Relaxed point defects in ZnIn4P4S (R3m)

Each is one defect in a periodic cell, named by the atoms that it adds and removes. Nearby atoms may have rearranged, and its site needn't be the most stable one. Unless it was free, the lattice is the bulk crystal's, which may come from another functional.

Co in place of one In atom (CoIn27P28S7Zn7, atomic moments summing to 2 μB), relaxed in r2SCAN+rVV10:
70
Lattice="-8.2254 -7.1234 0 2.0564 -10.6851 0 0 -2.3745 16.6753" pbc="T T T"
P -6.173 -17.813 2.276
P -4.119 -14.243 2.26
P -6.174 -10.699 2.254
P -2.055 -10.675 2.278
P -4.114 -7.124 2.272
P 0.009 -7.111 2.254
P -2.057 -3.56 2.28
In -6.17 -15.43 3.137
In -4.112 -11.872 3.139
In -6.169 -8.323 3.131
In -2.046 -8.298 3.137
In -4.116 -4.747 3.138
In -0.004 -11.874 3.155
In 0 -4.746 3.156
P -6.172 -15.434 5.703
P -4.115 -11.879 5.704
P -0.011 -11.877 5.723
P -6.173 -8.317 5.697
P -2.057 -8.306 5.706
P -4.111 -4.758 5.706
P 0.001 -4.738 5.721
In -4.112 -16.628 6.574
In -6.17 -13.063 6.591
In -2.067 -13.075 6.599
In -4.11 -9.503 6.579
In 0 -9.499 6.589
In -2.046 -5.939 6.6
In -0.001 -2.363 6.609
P -4.113 -16.621 9.133
P -6.176 -13.071 9.15
P -4.111 -9.494 9.143
P -0.001 -9.498 9.148
P -2.077 -13.075 9.165
P -2.036 -5.941 9.164
P -0.008 -2.352 9.173
In -6.17 -10.69 10.013
In -2.055 -10.697 10.024
In -4.105 -7.117 10.021
In -2.057 -3.563 10.032
In -6.161 -17.779 10.071
In -4.134 -14.268 10.071
In 0.016 -7.142 10.092
P -6.146 -17.577 12.626
P -4.31 -14.373 12.627
P 0.013 -14.217 12.589
P -6.201 -10.667 12.569
P -2.087 -10.721 12.581
P 0.193 -7.255 12.641
P -4.076 -7.108 12.58
In -2.111 -15.382 13.369
In -4.168 -11.945 13.383
In 0.064 -11.803 13.384
In -6.195 -8.251 13.368
In -1.99 -8.309 13.38
In -0.006 -4.835 13.377
Co -6.156 -15.446 13.456
S -6.169 -15.425 15.752
S -2.067 -15.424 15.887
S -4.124 -11.875 15.893
S 0.005 -11.858 15.898
S -6.176 -8.298 15.884
S -2.063 -8.309 15.896
S -0.009 -4.754 15.894
Zn -4.159 -16.589 16.608
Zn -6.173 -13.103 16.606
Zn -2.06 -13.066 16.635
Zn -8.224 -9.49 16.63
Zn -4.123 -9.493 16.629
Zn 0.04 -9.465 16.606
Zn -2.057 -5.936 16.637

Co in place of one In atom (CoIn27P28S7Zn7, charge +2), loosely relaxed in r2SCAN+rVV10:
70
Lattice="-8.2254 -7.1234 0 2.0564 -10.6851 0 0 -2.3745 16.6753" pbc="T T T"
Zn -6.177 -17.721 0.012
Zn -4.195 -14.296 0.01
Zn 0.105 -7.182 0.014
P -2.075 -10.75 2.283
P -6.223 -10.634 2.272
P -4.047 -7.103 2.287
P -2.055 -3.563 2.291
P -6.178 -17.502 2.41
P -4.415 -14.352 2.404
P 0.317 -7.327 2.419
Co -6.133 -15.46 3.136
In -4.191 -11.858 3.183
In 0.022 -11.851 3.182
In -2.01 -8.367 3.181
In -6.149 -8.232 3.181
In 0.009 -4.79 3.178
In -4.178 -4.719 3.174
P -6.165 -15.435 5.301
P -4.114 -11.872 5.716
P 0.027 -11.88 5.716
P -6.177 -8.314 5.718
P -2.054 -8.31 5.715
P -0.021 -4.768 5.715
P -4.12 -4.714 5.713
In -4.125 -16.605 6.507
In -6.175 -13.093 6.499
In 0.031 -9.488 6.504
In -2.046 -13.038 6.606
In -4.114 -9.499 6.597
In -2.075 -5.942 6.603
In 0.012 -2.391 6.61
P -4.137 -16.601 9.078
P -6.173 -13.094 9.071
P -2.053 -13.044 9.15
P -4.115 -9.491 9.138
P 0.035 -9.47 9.072
P -2.072 -5.93 9.152
P -0.006 -2.386 9.156
In -6.161 -17.809 9.988
In -4.11 -14.244 9.991
In -6.163 -10.717 9.966
In -2.025 -10.66 9.966
In -4.131 -7.117 9.99
In 0.001 -7.119 10.003
In -2.063 -3.566 10.029
P -6.17 -10.697 12.54
P -2.043 -10.668 12.541
P -6.167 -17.808 12.554
P -0.021 -14.257 12.599
P -4.114 -14.249 12.554
P -4.113 -7.132 12.571
P -0.003 -7.104 12.573
In -2.078 -15.458 13.431
In -6.168 -15.436 13.385
In -4.096 -11.871 13.369
In 0.006 -11.875 13.388
In -6.166 -8.327 13.39
In -2.032 -8.319 13.424
In 0.004 -4.729 13.424
S -6.172 -15.414 15.915
S -4.103 -11.869 15.896
S -0.016 -11.883 15.922
S -6.161 -8.32 15.93
S -2.118 -15.495 15.966
S -1.972 -8.339 15.967
S -0.013 -4.676 15.959
Zn -2.079 -13.097 16.641
Zn -6.166 -13.022 16.629
Zn -4.069 -9.516 16.647
Zn -2.046 -5.943 16.652

Co in place of one In atom (CoIn27P28S7Zn7, charge -2, atomic moments summing to 1.8 μB), relaxed in r2SCAN+rVV10:
70
Lattice="-8.2254 -7.1234 0 2.0564 -10.6851 0 0 -2.3745 16.6753" pbc="T T T"
P -6.174 -17.807 2.269
P -4.113 -14.245 2.267
P -6.172 -10.682 2.268
P -2.06 -10.68 2.27
P -4.118 -7.122 2.262
P -0.004 -7.118 2.267
P -2.058 -3.56 2.262
In -6.167 -15.432 3.137
In -4.112 -11.875 3.139
In 0.001 -11.876 3.138
In -6.167 -8.314 3.137
In -2.053 -8.307 3.134
In -4.107 -4.751 3.135
In 0.005 -4.748 3.142
P -6.175 -15.436 5.708
P -4.115 -11.874 5.71
P -0.011 -11.874 5.708
P -6.173 -8.308 5.708
P -2.059 -8.307 5.706
P -4.111 -4.753 5.706
P -0.003 -4.743 5.712
In -4.108 -16.621 6.602
In -6.169 -13.064 6.603
In -2.059 -13.071 6.605
In -4.109 -9.501 6.596
In 0.001 -9.504 6.603
In -2.047 -5.941 6.608
In -0.001 -2.369 6.603
P -4.133 -16.609 9.15
P -6.174 -13.077 9.152
P -2.073 -13.071 9.16
P -4.115 -9.495 9.154
P 0.011 -9.491 9.153
P -2.043 -5.946 9.162
P -0.003 -2.355 9.157
In -6.175 -10.7 10.025
In -2.04 -10.693 10.029
In -4.12 -7.11 10.029
In -2.051 -3.565 10.026
In -6.163 -17.798 10.122
In -4.123 -14.254 10.123
In 0.015 -7.137 10.128
P -6.166 -17.506 12.644
P -4.391 -14.387 12.646
P 0.002 -14.242 12.583
P -6.188 -10.663 12.579
P -2.068 -10.707 12.583
P -4.091 -7.107 12.583
P 0.256 -7.286 12.653
In -2.161 -15.357 13.317
In -4.133 -11.983 13.324
In 0.116 -11.813 13.323
In -1.955 -8.276 13.324
In -6.247 -8.239 13.322
In 0.001 -4.878 13.316
Co -6.159 -15.452 13.589
S -6.177 -15.428 15.877
S -2.066 -15.422 15.871
S -4.119 -11.871 15.874
S 0.001 -11.867 15.876
S -6.181 -8.304 15.874
S -2.065 -8.304 15.873
S -0.006 -4.753 15.869
Zn -4.161 -16.591 16.611
Zn -6.167 -13.11 16.612
Zn -2.057 -13.062 16.616
Zn -4.121 -9.496 16.605
Zn 0.042 -9.467 16.61
Zn -2.057 -5.93 16.606
Zn -0.004 -2.375 16.615

Co in place of one In atom (CoIn27P28S7Zn7, charge -4), loosely relaxed in r2SCAN+rVV10:
70
Lattice="-8.2254 -7.1234 0 2.0564 -10.6851 0 0 -2.3745 16.6753" pbc="T T T"
P -6.176 -17.812 2.294
P -4.125 -14.244 2.3
P -6.176 -10.671 2.289
P -2.067 -10.693 2.287
P -4.116 -7.125 2.288
P -0.01 -7.118 2.297
P -2.069 -3.557 2.28
In -6.175 -15.442 3.19
In -4.12 -11.872 3.186
In -0.001 -11.873 3.19
In -6.17 -8.303 3.203
In -2.055 -8.322 3.179
In -4.117 -4.754 3.179
In -0.003 -4.741 3.176
P -6.177 -15.459 5.733
P -4.116 -11.875 5.736
P 0.018 -11.861 5.734
P -6.191 -8.295 5.748
P -2.049 -8.335 5.728
P -4.133 -4.758 5.731
P -0.002 -4.728 5.726
In -6.176 -13.086 6.612
In -2.025 -13.062 6.616
In -4.129 -9.487 6.626
In -2.053 -5.947 6.59
In 0.004 -2.372 6.742
In -4.121 -16.622 6.75
In 0.007 -9.506 6.753
P -2.059 -5.958 9.128
P -2.023 -13.065 9.156
P -6.174 -13.036 9.15
P -4.105 -9.49 9.162
P -4.453 -16.742 9.269
P 0.324 -9.668 9.274
P -0.022 -2.05 9.26
Co -6.155 -17.843 9.919
In -4.101 -14.331 9.925
In -6.267 -10.607 9.92
In -1.926 -10.617 9.931
In 0.013 -7.257 9.91
In -4.248 -7.039 9.898
In -1.926 -3.539 9.93
P -6.169 -17.811 11.996
P -4.143 -14.257 12.532
P 0.01 -14.226 12.532
P -2.012 -10.708 12.537
P -6.164 -10.648 12.529
P -4.144 -7.135 12.515
P 0.03 -7.142 12.52
In -6.161 -15.638 13.298
In -2.049 -15.437 13.314
In -4.101 -11.87 13.321
In 0.193 -11.791 13.31
In -2.053 -8.315 13.308
In -6.331 -8.213 13.306
In 0.018 -4.762 13.319
S -6.178 -15.432 15.905
S -2.07 -15.434 15.882
S -4.117 -11.866 15.885
S -0.005 -11.872 15.916
S -6.175 -8.305 15.912
S -2.062 -8.3 15.88
S -0.001 -4.744 15.885
Zn -6.17 -20.167 16.648
Zn -6.167 -13.07 16.637
Zn -2.044 -13.054 16.636
Zn -4.125 -9.486 16.636
Zn 0.01 -9.503 16.648
Zn -2.062 -5.928 16.629
Zn -4.136 -16.627 16.652

Co in place of one In atom (CoIn27P28S7Zn7, charge -3, atomic moments summing to 1 μB), relaxed in r2SCAN+rVV10:
70
Lattice="-8.2254 -7.1234 0 2.0564 -10.6851 0 0 -2.3745 16.6753" pbc="T T T"
P -6.17 -17.809 2.261
P -4.109 -14.248 2.259
P -6.169 -10.692 2.255
P -2.055 -10.683 2.261
P -4.113 -7.125 2.254
P 0.001 -7.121 2.256
P -2.054 -3.562 2.256
In -6.163 -15.432 3.136
In -4.107 -11.88 3.137
In 0.006 -11.878 3.137
In -6.163 -8.321 3.128
In -2.047 -8.31 3.131
In -4.105 -4.752 3.132
In 0.008 -4.754 3.14
P -6.178 -15.434 5.707
P -4.117 -11.874 5.709
P -0.007 -11.87 5.709
P -6.173 -8.309 5.702
P -2.059 -8.307 5.706
P -4.116 -4.753 5.703
P -0.002 -4.743 5.712
In -4.114 -16.621 6.61
In -6.17 -13.065 6.62
In -2.057 -13.069 6.614
In -4.109 -9.5 6.604
In 0.001 -9.501 6.622
In -2.049 -5.938 6.616
In 0.001 -2.368 6.616
P -4.144 -16.603 9.152
P -6.174 -13.087 9.163
P -2.074 -13.07 9.163
P -4.116 -9.493 9.158
P 0.013 -9.485 9.168
P -2.047 -5.946 9.163
P 0.004 -2.35 9.164
In -6.173 -10.709 10.043
In -2.037 -10.69 10.045
In -4.13 -7.101 10.036
In -2.048 -3.561 10.033
In -6.163 -17.793 10.167
In -4.122 -14.257 10.168
In 0.009 -7.131 10.181
P 0.022 -14.228 12.581
P -6.188 -10.678 12.592
P -2.072 -10.697 12.594
P -4.108 -7.091 12.58
P -6.164 -17.434 12.689
P -4.457 -14.427 12.689
P 0.329 -7.336 12.708
In -2.17 -15.325 13.279
In -4.129 -12.008 13.312
In 0.128 -11.792 13.303
In -6.269 -8.235 13.29
In -1.947 -8.235 13.304
In -0.008 -4.918 13.294
Co -6.185 -15.428 13.56
S -6.171 -15.444 15.818
S -2.065 -15.423 15.86
S -4.124 -11.883 15.879
S 0.005 -11.867 15.874
S -6.178 -8.301 15.866
S -2.063 -8.308 15.877
S -0.006 -4.757 15.87
Zn -4.181 -16.573 16.588
Zn -6.184 -13.151 16.588
Zn -2.055 -13.065 16.598
Zn -8.218 -9.496 16.597
Zn -4.123 -9.499 16.588
Zn 0.062 -9.452 16.587
Zn -2.06 -5.933 16.59

Co in place of one In atom (CoIn27P28S7Zn7, charge -1, atomic moments summing to 2.6 μB), relaxed in r2SCAN+rVV10:
70
Lattice="-8.2254 -7.1234 0 2.0564 -10.6851 0 0 -2.3745 16.6753" pbc="T T T"
P -6.176 -17.811 2.276
P -4.12 -14.241 2.266
P -6.175 -10.693 2.262
P -2.059 -10.676 2.28
P -4.119 -7.12 2.274
P 0.006 -7.113 2.257
P -2.062 -3.558 2.282
In -6.167 -15.435 3.136
In -4.111 -11.873 3.14
In -6.168 -8.321 3.13
In -2.045 -8.3 3.13
In -4.115 -4.749 3.14
In 0.003 -4.75 3.146
In -0.002 -11.874 3.151
P -6.174 -15.435 5.708
P -4.118 -11.873 5.71
P -0.015 -11.874 5.723
P -6.174 -8.312 5.704
P -2.054 -8.305 5.704
P -4.114 -4.754 5.715
P -0.001 -4.741 5.718
In -4.111 -16.627 6.589
In -6.168 -13.065 6.592
In -2.066 -13.072 6.602
In -4.106 -9.498 6.581
In 0.002 -9.501 6.593
In -2.044 -5.941 6.599
In 0 -2.367 6.599
P -4.115 -9.491 9.146
P -4.121 -16.614 9.15
P -6.176 -13.068 9.152
P -2.074 -13.074 9.168
P 0.005 -9.496 9.154
P -2.039 -5.943 9.165
P -0.005 -2.352 9.163
In -6.171 -10.69 10.015
In -2.05 -10.693 10.019
In -4.109 -7.115 10.024
In -2.051 -3.565 10.024
In -6.161 -17.792 10.087
In -4.128 -14.258 10.086
In 0.02 -7.14 10.091
P -6.168 -17.596 12.637
P -4.305 -14.346 12.635
P 0.003 -14.238 12.584
P -6.187 -10.665 12.575
P -2.073 -10.706 12.576
P 0.187 -7.244 12.641
P -4.091 -7.11 12.583
In -2.122 -15.383 13.361
In -4.138 -11.94 13.364
In 0.069 -11.83 13.365
In -6.212 -8.259 13.36
In -1.987 -8.298 13.364
In 0.003 -4.835 13.358
Co -6.159 -15.445 13.453
S -6.172 -15.43 15.762
S -2.067 -15.423 15.889
S -4.122 -11.872 15.888
S 0.003 -11.867 15.891
S -6.177 -8.302 15.886
S -2.062 -8.306 15.888
S -0.011 -4.756 15.885
Zn -4.165 -16.588 16.614
Zn -6.173 -13.118 16.61
Zn -2.059 -13.06 16.634
Zn -4.118 -9.496 16.627
Zn 0.049 -9.466 16.604
Zn -2.059 -5.934 16.636
Zn 0 -2.374 16.628

Co in place of one In atom (CoIn27P28S7Zn7, charge +1, atomic moments summing to 1 μB), relaxed in r2SCAN+rVV10:
70
Lattice="-8.2254 -7.1234 0 2.0564 -10.6851 0 0 -2.3745 16.6753" pbc="T T T"
Zn -6.134 -17.772 0.007
Zn 0.131 -7.201 0.043
P -6.144 -17.514 2.344
P -4.382 -14.387 2.332
P -2.083 -10.763 2.302
P -6.22 -10.645 2.289
P -4.026 -7.111 2.301
P -2.039 -3.547 2.312
P 0.299 -7.319 2.412
In -4.173 -4.717 3.148
Co -6.125 -15.464 3.192
In -4.2 -11.919 3.167
In 0.057 -11.811 3.168
In -1.987 -8.372 3.181
In -6.149 -8.228 3.152
In 0.014 -4.812 3.18
P -6.229 -15.4 5.42
P -4.152 -11.875 5.709
P -0.004 -11.842 5.714
P -6.197 -8.287 5.699
P -2.078 -8.311 5.719
P -4.148 -4.718 5.696
P -0.026 -4.748 5.721
In -4.177 -16.576 6.503
In -6.201 -13.097 6.548
In 0.018 -9.458 6.549
In -2.067 -13.032 6.571
In -4.143 -9.495 6.572
In -2.092 -5.931 6.571
In -0.015 -2.366 6.579
P -4.144 -16.6 9.082
P -6.183 -13.073 9.108
P -2.063 -13.041 9.129
P -4.127 -9.49 9.127
P 0.008 -9.472 9.11
P -2.076 -5.925 9.13
P -0.013 -2.369 9.135
In -6.169 -17.802 9.991
In -4.114 -14.243 9.986
In -6.175 -10.698 9.976
In -2.048 -10.666 9.98
In -4.133 -7.113 9.976
In -0.011 -7.112 10.007
In -2.067 -3.557 10.006
P -6.165 -10.69 12.546
P -6.165 -17.808 12.56
P -4.108 -14.251 12.554
P -0.013 -14.249 12.576
P -2.049 -10.673 12.553
P -4.097 -7.133 12.557
P 0 -7.106 12.574
In -2.061 -15.456 13.42
In -6.162 -15.435 13.395
In -4.098 -11.876 13.386
In 0.007 -11.874 13.402
In -6.152 -8.32 13.384
In -2.029 -8.318 13.436
In 0.008 -4.731 13.418
S -2.076 -15.484 15.947
S -6.147 -15.426 15.914
S -4.1 -11.881 15.908
S 0.002 -11.904 15.923
S -6.131 -8.335 15.904
S 0.001 -4.709 15.944
S -1.971 -8.345 15.97
Zn -6.159 -13.051 16.648
Zn -4.134 -16.678 16.671
Zn -2.063 -13.097 16.66
Zn -4.065 -9.518 16.66
Zn -2.029 -5.955 16.672
